Relaxed crystal structures

Sc2Hf3CN4 (I4/mmm), relaxed in r2SCAN:
{"group": "I4/mmm", "cell": {"a": 3.211, "c": 22.629}, "sites": [["Hf", "2a", 0, 0, 0], ["C", "2b", 0, 0, 0.5], ["N", "4e", 0, 0, 0.1023], ["Sc", "4e", 0, 0, 0.2016], ["N", "4e", 0, 0, 0.3001], ["Hf", "4e", 0, 0, 0.399]]}

Sc2Hf2N3F2 (R-3m), relaxed in r2SCAN:
{"group": "R-3m", "cell": {"a": 3.196, "c": 36.599}, "sites": [["N", "3a", 0, 0, 0], ["Hf", "6c", 0, 0, 0.2974], ["N", "6c", 0, 0, 0.4055], ["Sc", "6c", 0, 0, 0.1044], ["F", "6c", 0, 0, 0.1971]]}

Sc2Hf3C2N3 (I4/mmm), relaxed in r2SCAN:
{"group": "I4/mmm", "cell": {"a": 3.23, "c": 22.801}, "sites": [["Hf", "2a", 0, 0, 0], ["N", "2b", 0, 0, 0.5], ["C", "4e", 0, 0, 0.0999], ["Sc", "4e", 0, 0, 0.2022], ["N", "4e", 0, 0, 0.2997], ["Hf", "4e", 0, 0, 0.3969]]}

ScHf2CN2 (P4/nmm), relaxed in r2SCAN:
{"group": "P4/nmm", "origin": 2, "cell": {"a": 3.224, "c": 13.645}, "sites": [["Sc", "2c", 0.25, 0.25, 0.0799], ["N", "2c", 0.25, 0.25, 0.2449], ["Hf", "2c", 0.25, 0.25, 0.4168], ["C", "2c", 0.25, 0.25, 0.5869], ["Hf", "2c", 0.25, 0.25, 0.7525], ["N", "2c", 0.25, 0.25, 0.9169]]}

Sc2Hf3CN4 (Cmcm), relaxed in r2SCAN:
{"group": "Cmcm", "cell": {"a": 4.537, "b": 22.718, "c": 4.536}, "sites": [["Sc", "4c", 0, 0.0476, 0.25], ["N", "4c", 0, 0.1491, 0.25], ["Hf", "4c", 0, 0.2512, 0.25], ["C", "4c", 0, 0.35, 0.25], ["Sc", "4c", 0, 0.4518, 0.25], ["N", "4c", 0, 0.5506, 0.25], ["Hf", "4c", 0, 0.6468, 0.25], ["N", "4c", 0, 0.75, 0.25], ["Hf", "4c", 0, 0.853, 0.25], ["N", "4c", 0, 0.9502, 0.25]]}

Sc9Hf11C4N16 (C2/m), relaxed in r2SCAN:
{"group": "C2/m", "cell": {"a": 9.078, "b": 9.078, "c": 11.541, "beta": 101.33}, "sites": [["Sc", "2a", 0, 0, 0], ["Hf", "2b", 0, 0.5, 0], ["Hf", "4e", 0.25, 0.25, 0], ["C", "4i", 0.251, 0, 0], ["C", "4g", 0, 0.2509, 0], ["N", "4i", 0.0514, 0, 0.2056], ["N", "4i", 0.5509, 0, 0.2038], ["N", "8j", 0.3011, 0.25, 0.2043], ["Hf", "4i", 0.2994, 0, 0.2013], ["Hf", "4i", 0.8012, 0, 0.2013], ["Hf", "8j", 0.0503, 0.2491, 0.2013], ["Sc", "4i", 0.101, 0, 0.4037], ["Sc", "4i", 0.6006, 0, 0.4028], ["Sc", "8j", 0.3507, 0.2499, 0.4029], ["N", "4i", 0.35, 0, 0.4], ["N", "4i", 0.8499, 0, 0.3997], ["N", "8j", 0.0999, 0.25, 0.3998]]}

Hf4O2N3 (R-3m), relaxed in r2SCAN:
{"group": "R-3m", "cell": {"a": 3.22, "c": 35.882}, "sites": [["N", "3a", 0, 0, 0], ["Hf", "6c", 0, 0, 0.2976], ["N", "6c", 0, 0, 0.4071], ["Hf", "6c", 0, 0, 0.1095], ["O", "6c", 0, 0, 0.1974]]}

Sc5Hf5C2N8 (Cmmm), relaxed in r2SCAN:
{"group": "Cmmm", "cell": {"a": 4.537, "b": 22.636, "c": 4.536}, "sites": [["Sc", "2a", 0, 0, 0], ["Hf", "2c", 0.5, 0, 0.5], ["C", "2b", 0.5, 0, 0], ["C", "2d", 0, 0, 0.5], ["N", "4i", 0, 0.1027, 0], ["Sc", "4i", 0, 0.2016, 0], ["N", "4i", 0, 0.3, 0], ["Hf", "4i", 0, 0.4, 0], ["Hf", "4j", 0, 0.1001, 0.5], ["N", "4j", 0, 0.1999, 0.5], ["Sc", "4j", 0, 0.2988, 0.5], ["N", "4j", 0, 0.3979, 0.5]]}

Sc5Hf5C2N8 (R-3m), relaxed in r2SCAN:
{"group": "R-3m", "cell": {"a": 3.209, "c": 78.502}, "sites": [["Hf", "3a", 0, 0, 0], ["Sc", "3b", 0, 0, 0.5], ["Sc", "6c", 0, 0, 0.1002], ["Hf", "6c", 0, 0, 0.1998], ["Hf", "6c", 0, 0, 0.2995], ["Sc", "6c", 0, 0, 0.401], ["N", "6c", 0, 0, 0.051], ["N", "6c", 0, 0, 0.1498], ["N", "6c", 0, 0, 0.2493], ["C", "6c", 0, 0, 0.3508], ["N", "6c", 0, 0, 0.4508]]}
